Relaxed point defects in KBiO3 (P6322)

Each is one defect in a periodic cell, named by the atoms that it adds and removes. Nearby atoms may have rearranged, and its site needn't be the most stable one. Unless it was free, the lattice is the bulk crystal's, which may come from another functional.

O in place of one Bi atom (Bi11K12O37, charge -3), loosely relaxed in r2SCAN:
60
Lattice="8.5299 4.9247 0 0 9.8494 0 0 0 12.2865" pbc="T T T"
K 8.38 8.061 0.385
K 2.737 8.292 0.44
K 5.853 13.204 0.446
O 1.157 1.307 1.806
O 3.488 3.283 1.839
O 1.077 5.221 1.789
O 6.816 5.334 1.804
O 3.948 6.299 1.822
O 0.494 8.223 1.794
O 6.224 8.239 1.874
O 3.939 10.156 1.889
O 6.766 11.2 1.862
Bi 2.816 4.935 3.019
Bi 8.502 11.5 3.026
Bi 2.826 1.666 3.068
Bi 8.506 4.955 3.063
Bi 5.663 6.592 3.065
Bi 5.667 9.871 3.114
O 2.149 3.303 4.23
O 1.724 6.333 4.205
O 4.554 5.216 4.251
O 7.384 6.304 4.28
O 5.073 8.212 4.328
O 1.708 10.172 4.278
O 7.416 10.179 4.306
O 4.526 11.224 4.327
O 7.92 13.138 4.268
K 2.827 8.242 5.698
K 5.731 13.126 5.787
K 8.42 8.241 6.042
K 2.777 1.67 6.669
K 0.137 6.409 6.673
K 5.641 6.642 6.652
O 1.884 3.859 7.569
O 7.962 6.314 7.645
O 2.44 6.635 7.866
O 1.775 9.466 7.879
O 4.727 4.638 7.984
O 7.444 13.212 8.031
O 4.608 8.458 8.139
O 7.32 9.755 8.073
O 4.875 11.491 8.254
Bi 2.853 4.841 9.003
Bi 8.511 4.979 8.993
Bi 2.819 8.218 9.216
Bi 5.732 13.121 9.269
Bi 5.795 9.8 9.372
O 0.41 3.021 9.934
O 6.86 4.745 10.344
O 1.034 8.616 10.348
O 0.8 1.684 10.384
O 4.09 3.822 10.486
O 1.311 3.955 10.504
O 2.969 6.464 10.475
O 3.885 9.453 10.532
O 6.214 11.601 10.625
O 6.628 8.748 10.899
K 0.132 6.238 11.409
K 5.426 6.562 11.585
K 3.067 11.617 11.736

O in place of one Bi atom (Bi11K12O37, charge +2, atomic moments summing to 0.8 μB), loosely relaxed in r2SCAN:
60
Lattice="8.5299 4.9247 0 0 9.8494 0 0 0 12.2865" pbc="T T T"
K 0.066 3.207 0.645
K 5.758 3.397 0.589
K 2.762 8.274 0.615
O 1.207 1.239 1.814
O 3.399 3.288 1.831
O 1.122 5.296 1.81
O 6.868 5.382 1.792
O 3.991 6.249 1.79
O 0.474 8.217 1.83
O 6.25 8.255 1.833
O 3.973 10.189 1.891
O 6.813 11.184 1.858
Bi 2.832 4.948 3.038
Bi 5.669 6.607 3.041
Bi 2.84 1.672 3.096
Bi 8.518 4.95 3.082
Bi 5.68 9.876 3.101
Bi 8.514 11.501 3.08
O 2.25 3.321 4.298
O 4.538 5.274 4.253
O 1.689 6.242 4.295
O 7.33 6.231 4.315
O 5.071 8.221 4.291
O 7.395 10.182 4.333
O 4.54 11.203 4.332
O 8.015 13.14 4.341
O 1.649 10.293 4.355
K 5.714 3.363 5.587
K 8.507 8.138 5.632
K 2.712 8.27 5.564
K 5.387 6.619 6.486
K 2.875 1.665 6.556
K 8.431 11.424 6.603
O 7.611 6.649 7.93
O 4.264 8.602 7.892
O 5.122 11.65 7.912
O 4.519 4.646 8.023
O 1.654 9.587 7.953
O 7.42 13.482 7.982
O 2.083 6.469 8.163
O 1.773 3.296 8.486
O 7.39 8.879 8.464
O 6.981 7.533 8.833
Bi 8.51 5.015 9.141
Bi 5.507 9.953 9.103
Bi 5.747 3.357 9.221
Bi 2.721 8.234 9.255
Bi 2.965 4.984 9.367
O 0.835 3.138 9.602
O 1.031 1.88 10.279
O 6.816 4.845 10.373
O 6.275 11.568 10.422
O 1.173 4.198 10.534
O 1.074 8.718 10.487
O 3.998 9.371 10.514
O 4.112 3.713 10.556
O 3.214 6.621 10.614
K 0.036 6.576 11.823
K 5.612 6.764 11.818
K 3.132 11.474 11.922

O in place of one Bi atom (Bi11K12O37, charge -2, atomic moments summing to 0.9 μB), loosely relaxed in r2SCAN:
60
Lattice="8.5299 4.9247 0 0 9.8494 0 0 0 12.2865" pbc="T T T"
K 8.414 8.088 0.463
K 2.736 8.283 0.453
K 5.832 13.192 0.452
O 1.156 1.294 1.81
O 3.471 3.282 1.829
O 1.087 5.237 1.79
O 6.817 5.325 1.807
O 3.951 6.289 1.817
O 0.493 8.224 1.8
O 6.214 8.236 1.859
O 3.943 10.161 1.88
O 6.772 11.191 1.854
Bi 2.818 4.932 3.018
Bi 8.502 11.499 3.028
Bi 2.826 1.665 3.065
Bi 8.504 4.95 3.067
Bi 5.664 6.587 3.058
Bi 5.667 9.87 3.105
O 2.156 3.303 4.23
O 4.551 5.217 4.247
O 1.724 6.325 4.204
O 7.381 6.3 4.278
O 5.074 8.211 4.313
O 1.703 10.176 4.278
O 7.414 10.17 4.296
O 4.53 11.218 4.317
O 7.926 13.135 4.273
K 2.825 8.246 5.688
K 5.732 13.127 5.782
K 8.424 8.233 6.048
K 5.642 6.631 6.636
K 2.77 1.68 6.658
K 0.138 6.415 6.663
O 1.86 3.842 7.63
O 7.949 6.319 7.679
O 2.443 6.642 7.863
O 1.78 9.481 7.899
O 4.726 4.643 7.988
O 4.612 8.468 8.109
O 7.38 9.738 8.111
O 7.451 13.195 8.053
O 4.893 11.499 8.205
Bi 2.855 4.859 9.005
Bi 8.5 4.967 9.003
Bi 2.836 8.22 9.209
Bi 5.792 9.82 9.309
Bi 5.719 13.117 9.265
O 0.352 3.07 9.939
O 0.717 1.75 10.412
O 6.859 4.705 10.368
O 1.084 8.676 10.377
O 4.05 3.8 10.469
O 1.249 3.991 10.53
O 2.972 6.463 10.473
O 3.981 9.404 10.542
O 6.172 11.566 10.617
O 6.726 8.702 10.828
K 0.124 6.303 11.397
K 5.433 6.543 11.589
K 3.045 11.582 11.715

K in place of one O atom (Bi12K13O35, charge +1), relaxed in r2SCAN:
60
Lattice="8.5299 4.9247 0 0 9.8494 0 0 0 12.2865" pbc="T T T"
K 2.711 8.493 0.444
K 8.503 8.029 0.462
K 5.771 13.132 0.465
O 3.285 3.383 1.481
O 0.963 5.318 1.551
O 4.06 6.551 1.599
O 6.863 5.312 1.8
O 0.483 8.162 1.819
O 1.191 1.211 1.865
O 6.373 8.257 2.019
O 6.652 11.236 2.021
O 3.896 10.17 2.104
Bi 2.856 5.122 2.412
Bi 5.7 6.548 3.044
Bi 8.468 11.436 3.026
Bi 0.023 9.83 3.092
Bi 2.851 1.791 3.195
Bi 5.638 9.817 3.276
O 4.43 4.998 3.855
O 1.791 6.025 4.012
O 7.516 10.054 4.333
O 7.182 5.955 4.408
O 5.031 8.038 4.385
O 8.25 13.034 4.389
O 1.5 10.465 4.48
O 4.601 11.088 4.558
K 2.577 8.288 5.447
K 5.92 13.219 5.52
K 8.463 7.88 5.591
K 2.874 4.778 5.952
K 5.707 6.643 6.722
K 8.385 11.441 6.688
K 2.96 11.233 6.764
O 2.278 6.477 7.943
O 7.984 6.521 7.95
O 4.485 8.568 7.917
O 1.648 9.394 7.92
O 7.379 9.408 7.927
O 5.221 11.474 7.928
O 7.361 13.461 7.943
O 1.738 3.54 7.971
O 4.538 4.579 7.973
Bi 2.825 8.162 9.165
Bi 8.527 8.152 9.182
Bi 5.684 9.81 9.19
Bi 5.695 13.101 9.187
Bi 8.524 14.728 9.191
Bi 2.842 4.879 9.278
O 0.6 1.601 10.402
O 4.003 3.56 10.436
O 1.105 4.547 10.428
O 6.814 4.564 10.421
O 3.402 6.558 10.431
O 1.128 8.472 10.399
O 6.823 8.486 10.406
O 3.946 9.501 10.386
O 6.227 11.459 10.426
K 5.687 6.573 11.747
K 8.48 11.476 11.725
K 2.863 11.485 11.792

K in place of one O atom (Bi12K13O35, charge -1), loosely relaxed in r2SCAN:
60
Lattice="8.5299 4.9247 0 0 9.8494 0 0 0 12.2865" pbc="T T T"
K 0.012 3.274 0.493
K 2.778 8.238 0.495
K 5.767 13.14 0.465
O 3.391 3.204 1.452
O 1.03 5.427 1.662
O 1.129 1.259 1.766
O 4.027 6.333 1.789
O 0.515 8.242 1.821
O 6.786 5.276 1.857
O 6.308 8.236 1.938
O 6.74 11.231 1.939
O 3.927 10.075 1.985
Bi 2.837 4.896 2.764
Bi 2.871 1.724 3.006
Bi 8.527 4.971 3.057
Bi 5.687 6.582 3.115
Bi 8.516 11.528 3.065
Bi 5.683 9.859 3.183
O 4.642 5.247 4.308
O 1.616 6.244 4.311
O 7.405 6.291 4.303
O 7.443 10.175 4.344
O 8.018 13.174 4.323
O 5.128 8.187 4.404
O 1.604 10.36 4.366
O 4.576 11.184 4.404
K 2.737 8.311 5.483
K 5.842 13.118 5.625
K 8.421 8.15 5.659
K 2.839 4.829 6.035
K 5.747 6.575 6.647
K 8.457 11.548 6.634
K 2.894 11.244 6.688
O 8.001 6.53 7.945
O 4.497 8.519 7.907
O 1.661 9.395 7.934
O 7.43 9.47 7.934
O 5.146 11.481 7.938
O 1.762 3.513 8.02
O 4.54 4.609 8.028
O 2.245 6.464 8.01
O 7.352 13.462 7.963
Bi 2.833 8.151 9.186
Bi 8.526 8.154 9.198
Bi 5.688 9.801 9.164
Bi 5.684 13.095 9.213
Bi 8.524 14.731 9.212
Bi 2.842 4.87 9.348
O 0.578 1.608 10.431
O 6.808 4.565 10.445
O 6.797 8.445 10.387
O 1.14 8.48 10.429
O 3.972 9.472 10.392
O 6.264 11.44 10.409
O 3.995 3.517 10.481
O 1.074 4.559 10.464
O 3.422 6.558 10.48
K 2.843 11.379 11.783
K 8.483 11.503 11.795
K 5.696 6.56 11.859

K in place of one Bi atom (Bi11K13O36, charge -4), relaxed in r2SCAN:
60
Lattice="8.5299 4.9247 0 0 9.8494 0 0 0 12.2865" pbc="T T T"
K 8.365 7.921 0.634
K 2.681 8.484 0.622
K 6.008 13.143 0.62
O 1.513 1.456 1.623
O 6.527 5.504 1.619
O 0.498 7.828 1.615
O 6.137 8.259 1.828
O 4.069 10.242 1.841
O 6.832 11.044 1.828
O 3.71 3.356 1.901
O 1.06 4.97 1.879
O 3.77 6.448 1.884
Bi 2.843 4.925 3.016
Bi 5.612 6.606 3.065
Bi 5.683 9.849 3.125
K 0.007 9.85 3.07
Bi 8.527 11.406 3.062
Bi 2.917 11.532 3.083
O 7.477 9.883 4.243
O 2.376 3.337 4.312
O 4.445 5.332 4.312
O 1.692 6.128 4.299
O 4.839 8.28 4.258
O 4.763 11.375 4.26
O 7.026 6.364 4.518
O 2.007 10.433 4.533
O 8.021 12.744 4.512
K 0.154 2.997 5.522
K 5.852 3.572 5.511
K 2.53 8.212 5.515
K 5.485 6.729 6.522
K 8.493 11.233 6.516
K 3.078 11.592 6.534
O 1.666 3.593 7.912
O 4.592 4.588 7.913
O 2.265 6.612 7.914
O 7.854 6.56 8.018
O 1.76 9.631 8.025
O 7.456 13.376 8.013
O 4.549 8.567 8.065
O 7.373 9.514 8.067
O 5.161 11.476 8.054
Bi 2.845 4.926 9.099
Bi 0.001 0.001 9.214
Bi 5.713 3.3 9.209
Bi 2.816 8.223 9.216
Bi 8.529 8.178 9.217
Bi 5.688 9.851 9.329
O 0.678 1.632 10.412
O 3.978 3.634 10.358
O 1.17 4.572 10.371
O 6.777 4.695 10.407
O 3.379 6.552 10.37
O 1.069 8.438 10.406
O 6.857 8.506 10.515
O 3.939 9.507 10.515
O 6.254 11.538 10.516
K 3.045 1.806 11.91
K 0.037 6.308 11.899
K 5.451 6.671 11.902

K in place of one Bi atom (Bi11K13O36, charge -2, atomic moments summing to 1.7 μB), loosely relaxed in r2SCAN:
60
Lattice="8.5299 4.9247 0 0 9.8494 0 0 0 12.2865" pbc="T T T"
K 8.359 8.071 0.536
K 2.791 8.389 0.543
K 5.876 13.102 0.561
O 0.584 7.839 1.626
O 1.434 1.564 1.719
O 6.501 5.428 1.715
O 6.116 8.251 1.803
O 6.842 11.046 1.777
O 3.613 3.307 1.909
O 1.088 4.971 1.872
O 3.791 6.368 1.856
O 4.027 10.255 1.85
Bi 0.017 6.461 2.996
Bi 2.823 4.91 3.053
Bi 5.541 6.648 3.055
K 0.058 9.807 3.073
Bi 5.695 9.873 3.087
Bi 2.954 11.526 3.173
O 7.474 9.969 4.229
O 4.456 5.347 4.322
O 1.669 6.158 4.299
O 4.914 8.294 4.274
O 4.784 11.34 4.278
O 2.394 3.333 4.37
O 7.088 6.446 4.407
O 7.904 12.753 4.438
O 2.027 10.356 4.519
K 0.135 3.135 5.584
K 5.73 3.494 5.605
K 2.66 8.169 5.592
K 5.576 6.677 6.568
K 8.498 11.336 6.559
K 3.009 11.539 6.602
O 1.694 3.599 7.954
O 4.582 4.612 7.968
O 2.258 6.586 7.96
O 7.896 6.561 8.003
O 4.533 8.562 8.013
O 7.388 9.501 8.017
O 1.742 9.59 8.012
O 5.167 11.497 8.012
O 7.432 13.406 8.006
Bi 0.003 3.259 9.21
Bi 2.844 4.924 9.167
Bi 2.825 8.221 9.213
Bi 0.004 9.849 9.214
Bi 5.709 13.144 9.217
Bi 5.688 9.851 9.259
O 0.639 1.637 10.422
O 3.995 3.627 10.411
O 1.157 4.554 10.416
O 6.798 4.655 10.424
O 3.379 6.57 10.413
O 1.098 8.473 10.417
O 6.828 8.503 10.458
O 3.957 9.528 10.467
O 6.26 11.511 10.475
K 0.038 6.403 11.828
K 2.961 1.747 11.868
K 5.533 6.608 11.851

K in place of one Bi atom (Bi11K13O36, charge -3, atomic moments summing to 0.8 μB), relaxed in r2SCAN:
60
Lattice="8.5299 4.9247 0 0 9.8494 0 0 0 12.2865" pbc="T T T"
K 8.367 7.936 0.619
K 2.69 8.473 0.612
K 6.003 13.141 0.609
O 1.501 1.456 1.641
O 6.542 5.506 1.638
O 0.501 7.833 1.633
O 6.143 8.257 1.838
O 4.065 10.237 1.847
O 6.826 11.054 1.839
O 3.695 3.358 1.88
O 1.061 4.983 1.868
O 3.784 6.437 1.872
Bi 2.839 4.926 3.011
Bi 2.938 1.699 3.073
Bi 5.596 6.618 3.072
K 0.009 9.849 3.07
Bi 5.683 9.85 3.129
Bi 8.526 11.387 3.065
O 2.366 3.333 4.299
O 4.448 5.324 4.303
O 1.693 6.131 4.295
O 4.849 8.279 4.272
O 7.469 9.898 4.259
O 4.747 11.365 4.273
O 7.032 6.357 4.503
O 2.006 10.422 4.507
O 8.024 12.753 4.5
K 0.148 3.008 5.53
K 5.844 3.563 5.524
K 2.539 8.203 5.528
K 5.498 6.716 6.537
K 8.495 11.251 6.531
K 3.065 11.585 6.545
O 1.668 3.599 7.917
O 4.585 4.585 7.918
O 2.27 6.606 7.919
O 7.863 6.561 8.018
O 1.756 9.622 8.023
O 5.159 11.477 8.05
O 7.451 13.382 8.014
O 4.547 8.57 8.057
O 7.372 9.512 8.063
Bi 2.845 4.926 9.108
Bi 0.001 0.002 9.213
Bi -0.001 3.257 9.217
Bi 5.71 3.299 9.211
Bi 2.819 8.222 9.214
Bi 5.688 9.851 9.32
O 0.67 1.634 10.412
O 3.98 3.637 10.366
O 1.171 4.57 10.377
O 6.781 4.688 10.408
O 3.381 6.553 10.373
O 1.076 8.446 10.405
O 6.854 8.513 10.509
O 3.946 9.504 10.509
O 6.249 11.533 10.511
K 3.034 1.791 11.893
K 0.032 6.327 11.886
K 5.464 6.66 11.891

K in place of one Bi atom (Bi11K13O36, charge -1, atomic moments summing to 2.5 μB), loosely relaxed in r2SCAN:
60
Lattice="8.5299 4.9247 0 0 9.8494 0 0 0 12.2865" pbc="T T T"
K 8.381 8.134 0.493
K 2.837 8.353 0.498
K 5.839 13.064 0.498
O 1.417 1.61 1.717
O 6.468 5.365 1.717
O 0.647 7.837 1.703
O 6.156 8.227 1.812
O 4.026 10.239 1.824
O 6.849 11.066 1.806
O 3.612 3.346 1.871
O 1.104 5.047 1.857
O 3.834 6.364 1.862
Bi 2.845 4.927 3.069
Bi 5.566 6.642 3.083
Bi 5.682 9.849 3.072
K 0.01 9.852 3.069
Bi 8.528 11.345 3.062
Bi 2.972 11.561 3.09
O 2.362 3.309 4.331
O 4.482 5.321 4.331
O 1.68 6.162 4.316
O 4.907 8.286 4.273
O 7.436 9.961 4.265
O 4.724 11.311 4.277
O 7.115 6.487 4.423
O 2.062 10.299 4.439
O 7.868 12.757 4.416
K 0.128 3.177 5.642
K 5.703 3.454 5.648
K 2.698 8.144 5.643
K 5.619 6.665 6.614
K 8.485 11.383 6.613
K 2.962 11.506 6.624
O 1.699 3.596 7.966
O 4.575 4.613 7.972
O 2.258 6.581 7.969
O 7.92 6.562 7.995
O 4.524 8.567 7.999
O 7.386 9.498 8.005
O 1.728 9.569 8
O 5.157 11.499 7.999
O 7.418 13.427 7.997
Bi 0.002 0.001 9.216
Bi 5.703 3.295 9.214
Bi 2.845 4.925 9.182
Bi 2.825 8.219 9.214
Bi 8.529 8.189 9.214
Bi 5.687 9.85 9.245
O 0.609 1.64 10.436
O 3.999 3.632 10.424
O 1.151 4.56 10.428
O 6.809 4.631 10.437
O 3.376 6.574 10.427
O 1.11 8.498 10.433
O 6.823 8.509 10.455
O 3.962 9.525 10.461
O 6.265 11.506 10.462
K 2.915 1.732 11.807
K 0.045 6.462 11.799
K 5.571 6.579 11.808

Bi in place of one O atom (Bi13K12O35, charge +1), loosely relaxed in r2SCAN:
60
Lattice="8.5299 4.9247 0 0 9.8494 0 0 0 12.2865" pbc="T T T"
K 2.74 8.18 0.44
K 5.689 13.066 0.423
K 0.049 3.273 0.457
O 3.194 3.219 1.276
O 1.011 1.147 1.698
O 1.043 5.401 1.77
O 4.033 6.328 1.849
O 3.94 10.048 1.835
O 0.567 8.175 1.944
O 6.79 11.222 1.929
O 6.362 8.18 1.984
O 6.597 5.092 2.064
Bi 2.849 4.797 2.67
Bi 2.809 1.641 2.849
Bi 8.46 4.934 3.102
Bi 5.656 9.868 3.107
Bi 5.637 6.615 3.21
Bi 8.496 11.481 3.161
O 4.535 11.267 4.231
O 1.531 10.51 4.341
O 7.306 6.218 4.397
O 5.004 8.261 4.362
O 7.375 10.16 4.368
O 8.175 13.128 4.45
O 1.565 6.006 4.631
O 4.534 5.457 4.739
K 2.57 8.389 5.395
K 0.001 3.161 5.563
K 5.889 13.111 5.569
Bi 2.884 4.972 5.998
K 2.979 11.239 6.635
K 5.84 6.723 6.735
K 8.359 11.487 6.719
O 2.453 6.372 7.671
O 4.501 8.635 7.822
O 1.753 3.573 7.927
O 4.499 4.559 7.895
O 8.097 6.516 7.901
O 1.652 9.39 7.859
O 7.398 9.387 7.894
O 5.225 11.476 7.894
O 7.358 13.506 7.91
Bi 2.87 8.181 9.07
Bi 8.525 8.136 9.165
Bi 0.012 9.803 9.177
Bi 5.714 9.806 9.157
Bi 5.724 13.087 9.154
Bi 2.862 4.824 9.29
O 3.444 6.544 10.306
O 1.149 8.411 10.322
O 0.593 1.601 10.403
O 4.016 3.484 10.393
O 1.081 4.595 10.377
O 6.8 4.584 10.392
O 6.818 8.443 10.374
O 3.998 9.422 10.352
O 6.298 11.449 10.376
K 2.85 11.31 11.683
K 8.477 11.49 11.834
K 5.702 6.564 11.874

Bi in place of one O atom (Bi13K12O35, charge +3), loosely relaxed in r2SCAN:
60
Lattice="8.5299 4.9247 0 0 9.8494 0 0 0 12.2865" pbc="T T T"
K 2.737 8.005 0.414
K 0.071 3.316 0.486
K 5.663 13.095 0.469
O 3.186 3.027 1.523
O 1.034 1.103 1.648
O 4.027 9.84 1.755
O 1.095 5.387 1.883
O 6.838 11.221 1.938
O 3.999 6.215 1.993
O 6.424 8.14 2.03
O 0.608 8.202 1.99
O 6.611 5.103 2.091
Bi 2.842 11.223 2.69
Bi 2.826 4.74 2.913
Bi 8.443 4.948 3.116
Bi 5.73 9.849 3.088
Bi 0.004 6.589 3.212
Bi 5.637 6.607 3.264
O 4.433 11.317 4.059
O 1.606 10.657 4.277
O 7.347 6.229 4.422
O 5.053 8.308 4.386
O 7.305 10.305 4.445
O 8.24 13.188 4.499
O 1.577 5.966 4.645
O 4.51 5.485 4.777
K 2.595 8.426 5.389
K 5.869 13.038 5.523
K 8.466 8.211 5.573
Bi 2.915 5.023 6.182
K 2.893 11.311 6.672
K 5.907 6.682 6.795
K 8.388 11.586 6.79
O 2.414 6.435 7.775
O 4.513 8.62 7.83
O 1.649 9.389 7.839
O 8.203 6.579 7.873
O 7.419 9.45 7.911
O 5.182 11.526 7.908
O 7.295 13.626 7.871
O 1.781 3.669 7.982
O 4.459 4.625 7.955
Bi 2.876 8.233 9.079
Bi 5.715 9.842 9.145
Bi 8.528 8.181 9.185
Bi 0.013 9.842 9.159
Bi 5.726 13.126 9.17
Bi 2.858 4.885 9.395
O 3.454 6.62 10.344
O 1.148 8.427 10.295
O 3.996 9.483 10.337
O 0.566 1.627 10.41
O 6.827 4.601 10.399
O 6.808 8.476 10.363
O 6.303 11.481 10.364
O 4.049 3.561 10.455
O 1.091 4.601 10.457
K 2.839 11.357 11.611
K 5.759 6.585 11.896
K 8.45 11.53 11.859

Bi in place of one O atom (Bi13K12O35, charge +5), loosely relaxed in r2SCAN:
60
Lattice="8.5299 4.9247 0 0 9.8494 0 0 0 12.2865" pbc="T T T"
K 2.767 8.246 0.325
K 0.037 3.255 0.424
K 5.621 3.251 0.494
O 4.061 10.074 1.745
O 1.14 1.176 1.774
O 1.073 5.348 1.83
O 4.076 6.357 1.763
O 6.807 11.24 1.942
O 6.764 5.154 1.954
O 0.721 8.183 2.046
O 6.452 8.186 1.964
O 3.265 3.27 2.127
Bi 2.848 5.151 2.842
Bi 2.858 11.236 2.929
Bi 5.736 6.587 3.118
Bi 5.723 9.818 3.088
Bi 8.491 4.913 3.152
Bi 8.47 11.508 3.186
O 4.369 5.257 4.327
O 5.033 8.186 4.291
O 4.442 11.136 4.266
O 7.283 6.115 4.433
O 7.326 10.243 4.42
O 1.56 10.6 4.421
O 1.641 5.834 4.469
O 8.222 13.131 4.505
K 2.642 8.358 5.452
K 5.851 13.02 5.529
K 8.423 8.13 5.569
Bi 2.898 4.867 6.381
K 5.86 6.654 6.76
K 2.885 11.229 6.785
K 8.38 11.608 6.818
O 2.391 6.389 7.771
O 8.183 6.576 7.843
O 4.494 8.606 7.838
O 1.582 9.293 7.792
O 1.814 3.687 7.938
O 7.411 9.451 7.897
O 5.196 11.531 7.91
O 7.249 13.655 7.852
O 4.433 4.625 7.951
Bi 2.852 8.263 9.087
Bi 5.701 9.844 9.149
Bi 8.528 14.763 9.139
Bi 8.493 8.169 9.16
Bi 5.741 13.105 9.19
Bi 2.85 4.903 9.457
O 1.134 8.452 10.3
O 6.791 8.47 10.348
O 3.948 9.557 10.314
O 0.616 1.634 10.357
O 1.065 4.573 10.436
O 6.835 4.585 10.403
O 3.424 6.657 10.358
O 6.284 11.469 10.389
O 4.061 3.585 10.474
K 2.851 11.431 11.708
K 5.746 6.573 11.793
K 8.461 11.548 11.823

Bi in place of one O atom (Bi13K12O35, charge +4, atomic moments summing to 0.8 μB), loosely relaxed in r2SCAN:
60
Lattice="8.5299 4.9247 0 0 9.8494 0 0 0 12.2865" pbc="T T T"
K 2.723 8.136 0.359
K 0.062 3.296 0.466
K 5.676 13.115 0.467
O 1.081 1.156 1.727
O 3.254 3.135 1.8
O 1.064 5.409 1.834
O 4.028 9.93 1.773
O 4.038 6.349 1.896
O 6.796 11.24 1.946
O 6.67 5.136 2.036
O 0.614 8.212 1.991
O 6.462 8.177 2.026
Bi 2.847 11.229 2.828
Bi 2.844 4.968 2.875
Bi 8.459 4.936 3.14
Bi 5.721 9.842 3.104
Bi 5.693 6.612 3.204
Bi 8.488 11.519 3.184
O 4.431 11.233 4.184
O 7.32 6.176 4.446
O 5.056 8.252 4.369
O 7.303 10.305 4.444
O 1.582 10.608 4.36
O 4.417 5.349 4.543
O 1.603 5.866 4.544
O 8.256 13.157 4.507
K 2.613 8.368 5.42
K 5.88 13.013 5.526
K 8.417 8.2 5.58
Bi 2.909 4.912 6.264
K 2.898 11.26 6.725
K 5.874 6.644 6.77
K 8.395 11.589 6.801
O 2.423 6.404 7.738
O 4.516 8.604 7.836
O 1.618 9.338 7.809
O 4.445 4.606 7.929
O 8.181 6.575 7.863
O 7.419 9.452 7.915
O 5.199 11.52 7.908
O 7.282 13.631 7.861
O 1.791 3.679 7.951
Bi 2.867 8.245 9.071
Bi 0.009 9.838 9.148
Bi 8.516 8.169 9.176
Bi 5.71 9.838 9.152
Bi 5.737 13.112 9.173
Bi 2.857 4.887 9.406
O 3.444 6.631 10.33
O 1.138 8.42 10.282
O 3.963 9.521 10.321
O 0.616 1.624 10.38
O 1.089 4.582 10.444
O 6.827 4.602 10.392
O 6.806 8.472 10.364
O 6.287 11.474 10.379
O 4.057 3.572 10.453
K 2.87 11.404 11.691
K 8.451 11.525 11.835
K 5.741 6.593 11.857

Bi in place of one K atom (Bi13K11O36, charge +2), loosely relaxed in r2SCAN:
60
Lattice="8.5299 4.9247 0 0 9.8494 0 0 0 12.2865" pbc="T T T"
K 0.001 3.285 0.415
K 5.682 3.287 0.495
K 2.842 8.209 0.461
O 1.137 1.316 1.89
O 1.129 5.249 1.89
O 3.97 6.272 1.903
O 0.603 8.203 1.908
O 6.253 8.209 1.89
O 3.947 10.145 1.914
O 3.465 3.282 2.037
O 6.788 5.202 2.039
O 6.794 11.217 2.04
Bi 2.834 4.965 3.128
Bi 0.038 6.572 3.125
Bi 5.661 6.598 3.125
Bi 0.031 9.838 3.132
Bi 5.654 9.829 3.133
Bi 2.825 11.457 3.128
O 1.959 3.274 4.331
O 7.532 6.513 4.333
O 7.56 9.911 4.331
O 4.55 5.273 4.371
O 1.695 6.229 4.389
O 5.142 8.206 4.396
O 1.688 10.207 4.399
O 4.533 11.171 4.371
O 7.97 13.117 4.371
Bi 8.527 8.206 5.445
K 5.686 3.287 5.722
K 2.84 8.208 5.726
K 0.019 6.632 6.733
K 5.627 6.551 6.734
K 2.889 11.437 6.735
O 1.628 3.721 7.735
O 8.103 6.574 7.739
O 7.343 9.394 7.73
O 4.546 4.544 7.944
O 2.32 6.59 7.944
O 4.501 8.563 7.939
O 1.71 9.471 7.95
O 5.18 11.509 7.935
O 7.347 13.501 7.941
Bi 0.001 3.279 9.035
Bi 2.845 4.924 9.134
Bi 0.004 9.845 9.139
Bi 5.689 9.843 9.128
Bi 2.844 8.204 9.227
Bi 5.687 13.129 9.222
O 0.563 1.676 10.298
O 1.107 4.576 10.29
O 6.85 8.505 10.283
O 3.937 3.56 10.391
O 6.814 4.636 10.405
O 3.388 6.54 10.431
O 1.132 8.564 10.432
O 4.02 9.504 10.428
O 6.31 11.47 10.392
K 0.06 6.553 11.733
K 5.675 6.626 11.731
K 2.801 11.44 11.733

Bi in place of one K atom (Bi13K11O36, charge +1, atomic moments summing to 0.8 μB), loosely relaxed in r2SCAN:
60
Lattice="8.5299 4.9247 0 0 9.8494 0 0 0 12.2865" pbc="T T T"
K 0.003 3.281 0.443
K 5.682 3.285 0.518
K 2.841 8.209 0.464
O 1.143 1.302 1.855
O 1.129 5.257 1.855
O 3.978 6.276 1.87
O 0.598 8.195 1.869
O 6.249 8.205 1.859
O 3.945 10.145 1.88
O 3.45 3.273 2
O 6.786 5.21 2.006
O 6.806 11.211 2.005
Bi 2.84 4.969 3.099
Bi 0.042 6.574 3.1
Bi 5.66 6.601 3.103
Bi 0.031 9.829 3.1
Bi 5.649 9.831 3.104
Bi 2.825 11.451 3.103
O 1.931 3.269 4.302
O 7.549 6.539 4.299
O 7.575 9.896 4.304
O 4.565 5.273 4.357
O 1.696 6.239 4.374
O 5.142 8.204 4.383
O 1.69 10.2 4.381
O 4.53 11.181 4.357
O 7.96 13.111 4.354
Bi 8.527 8.21 5.354
K 5.685 3.288 5.711
K 2.843 8.209 5.705
K 0.024 6.624 6.7
K 5.632 6.563 6.702
K 2.879 11.433 6.701
O 1.667 3.683 7.813
O 8.052 6.561 7.812
O 7.355 9.439 7.803
O 4.563 4.575 7.976
O 2.307 6.583 7.961
O 4.509 8.558 7.953
O 1.71 9.482 7.963
O 5.147 11.513 7.965
O 7.362 13.473 7.97
Bi 0.002 3.278 9.074
Bi 2.844 4.922 9.164
Bi 2.843 8.204 9.227
Bi 0.002 9.847 9.165
Bi 5.691 9.845 9.156
Bi 5.687 13.132 9.236
O 0.58 1.671 10.333
O 1.102 4.589 10.329
O 6.843 8.497 10.321
O 3.945 3.568 10.417
O 6.815 4.632 10.427
O 3.398 6.549 10.44
O 1.131 8.548 10.438
O 4.007 9.508 10.436
O 6.299 11.476 10.418
K 0.044 6.556 11.772
K 5.674 6.613 11.772
K 2.815 11.45 11.772
